Relaxed surfaces of Th5Ga2Ge2Be4Si3 (P-6m2)

Miller indices refer to the conventional cell with roughly a = 4.0 Å, c = 46.7 Å. A slab's termination, or an adsorbate's site, needn't be the most stable one. Unless it was free, the lattice is the bulk crystal's, which may come from another functional.

A (0001) slab (8 Be, 4 Ga, 4 Ge, 6 Si and 10 Th atoms), relaxed in r2SCAN:
32
Lattice="3.9928 0 0 -1.9964 3.4578 0 0 0 59.7791" pbc="T T F"
Ga 1.996 1.153 8.012
Ge 0 2.305 8.53
Th 0 0 10.69
Si 1.996 1.153 12.746
Be 0 2.305 12.726
Th 0 0 14.855
Be 1.996 1.153 16.982
Si 0 2.305 16.976
Th 0 0 19.097
Si 1.996 1.153 21.212
Be 0 2.305 21.219
Th 0 0 23.314
Be 1.996 1.153 25.504
Ge 0 2.305 25.472
Th 0 0 27.623
Ga 1.996 1.153 29.89
Ga 0 2.305 29.89
Th 0 0 32.157
Be 1.996 1.153 34.275
Ge 0 2.305 34.307
Th 0 0 36.465
Si 1.996 1.153 38.567
Be 0 2.305 38.56
Th 0 0 40.683
Be 1.996 1.153 42.797
Si 0 2.305 42.803
Th 0 0 44.924
Si 1.996 1.153 47.033
Be 0 2.305 47.054
Th 0 0 49.089
Ge 0 2.305 51.25
Ga 1.996 1.153 51.767

A (0001) slab (24 Be, 12 Ga, 12 Ge, 18 Si and 30 Th atoms), relaxed in r2SCAN:
96
Lattice="6.9157 0 0 3.4578 5.9891 0 0 0 59.7791" pbc="T T F"
Ga 8.061 1.989 7.988
Ga 4.603 3.986 7.961
Ga 8.061 5.982 7.961
Ge 5.753 1.989 8.494
Ge 9.215 3.989 8.494
Ge 5.757 5.979 8.494
Th 3.45 1.989 10.653
Th 6.908 3.986 10.653
Th 10.366 5.982 10.653
Be 5.756 1.989 12.688
Si 8.061 1.989 12.707
Si 4.603 3.986 12.707
Be 9.214 3.986 12.688
Be 5.756 5.982 12.688
Si 8.061 5.982 12.707
Th 3.451 1.989 14.817
Th 6.908 3.986 14.817
Th 10.366 5.982 14.817
Si 5.756 1.989 16.939
Be 8.061 1.989 16.943
Be 4.603 3.986 16.942
Si 9.214 3.986 16.939
Si 5.756 5.982 16.939
Be 8.061 5.982 16.942
Th 3.451 1.989 19.061
Th 6.908 3.986 19.061
Th 10.366 5.982 19.061
Be 5.756 1.989 21.182
Si 8.061 1.989 21.174
Si 4.603 3.986 21.174
Be 9.214 3.986 21.182
Be 5.756 5.982 21.182
Si 8.061 5.982 21.174
Th 3.451 1.989 23.277
Th 6.908 3.986 23.277
Th 10.366 5.982 23.277
Ge 5.756 1.989 25.436
Ge 9.214 3.986 25.436
Ge 5.756 5.982 25.436
Be 8.061 1.989 25.46
Be 4.603 3.986 25.461
Be 8.061 5.982 25.461
Th 3.451 1.989 27.584
Th 6.908 3.986 27.584
Th 10.366 5.982 27.584
Ga 8.061 1.989 29.817
Ga 4.603 3.986 29.818
Ga 8.061 5.982 29.818
Ga 5.756 1.989 29.885
Ga 9.214 3.986 29.885
Ga 5.756 5.982 29.885
Th 3.45 1.989 32.119
Th 6.908 3.986 32.119
Th 10.366 5.982 32.119
Be 8.061 1.989 34.238
Be 4.603 3.986 34.238
Be 8.061 5.982 34.238
Ge 5.756 1.989 34.27
Ge 9.214 3.986 34.27
Ge 5.756 5.982 34.27
Th 3.451 1.989 36.427
Th 6.908 3.986 36.427
Th 10.366 5.982 36.427
Be 5.756 1.989 38.522
Si 8.061 1.989 38.529
Si 4.603 3.986 38.529
Be 9.214 3.986 38.522
Be 5.756 5.982 38.522
Si 8.061 5.982 38.529
Th 3.451 1.989 40.642
Th 6.908 3.986 40.642
Th 10.366 5.982 40.642
Si 5.756 1.989 42.764
Be 8.061 1.989 42.761
Be 4.603 3.986 42.761
Si 9.214 3.986 42.764
Si 5.756 5.982 42.764
Be 8.061 5.982 42.761
Th 3.451 1.989 44.887
Th 6.908 3.986 44.887
Th 10.366 5.982 44.887
Be 5.756 1.989 47.015
Si 8.061 1.989 46.996
Si 4.603 3.986 46.997
Be 9.214 3.986 47.015
Be 5.756 5.982 47.015
Si 8.061 5.982 46.997
Th 3.45 1.989 49.051
Th 6.908 3.986 49.051
Th 10.366 5.982 49.051
Ge 5.754 1.989 51.21
Ge 9.215 3.988 51.21
Ge 5.757 5.98 51.21
Ga 8.061 1.989 51.722
Ga 4.603 3.986 51.741
Ga 8.061 5.982 51.741
